Relaxed crystal structures

Nb2O5 (P42/m), relaxed in r2SCAN:
{"group": "P4_2/m", "cell": {"a": 7.843, "c": 3.088}, "sites": [["Nb", "4j", 0.2883, 0.1202, 0], ["O", "4j", 0.0443, 0.207, 0], ["O", "4j", 0.7454, 0.3395, 0], ["O", "2d", 0, 0.5, 0.5]]}

Nb2O5 (P42/m), relaxed in BEEF-vdW:
{"group": "P4_2/m", "cell": {"a": 7.917, "c": 3.112}, "sites": [["Nb", "4j", 0.2887, 0.1197, 0], ["O", "4j", 0.0455, 0.2075, 0], ["O", "4j", 0.7467, 0.3408, 0], ["O", "2d", 0, 0.5, 0.5]]}

Nb2O5 (I4/m), relaxed in r2SCAN:
{"group": "I4/m", "cell": {"a": 17.251, "c": 3.101}, "sites": [["Nb", "8h", 0.142, 0.5022, 0], ["Nb", "8h", 0.2786, 0.3282, 0], ["O", "8h", 0.0539, 0.5802, 0], ["O", "8h", 0.0496, 0.314, 0], ["O", "8h", 0.2131, 0.417, 0], ["O", "8h", 0.2955, 0.2145, 0], ["O", "8h", 0.1604, 0.148, 0]]}

Nb4O9 (P4/m), relaxed in r2SCAN:
{"group": "P4/m", "cell": {"a": 11.69, "c": 6.097}, "sites": [["Nb", "8l", 0.3433, 0.0425, 0.228], ["Nb", "4j", 0.2458, 0.2698, 0], ["Nb", "4k", 0.2267, 0.2466, 0.5], ["O", "8l", 0.1994, 0.141, 0.237], ["O", "8l", 0.2691, 0.3514, 0.2619], ["O", "4j", 0.382, 0.1742, 0], ["O", "4k", 0.3674, 0.156, 0.5], ["O", "4j", 0.2927, 0.9245, 0], ["O", "4k", 0.2892, 0.9391, 0.5], ["O", "4i", 0, 0.5, 0.2463]]}

Nb2O5 (P64), relaxed in r2SCAN:
{"group": "P6_4", "cell": {"a": 15.847, "c": 3.096}, "sites": [["Nb", "6c", 0.6436, 0.1581, 0], ["Nb", "6c", 0.3948, 0.0817, 0.6363], ["O", "6c", 0.6259, 0.0594, 0.5755], ["O", "6c", 0.4968, 0.1043, 0.074], ["O", "6c", 0.6492, 0.2314, 0.5298], ["O", "6c", 0.3131, 0.0474, 0.115], ["O", "6c", 0.7852, 0.2177, 0.9904]]}
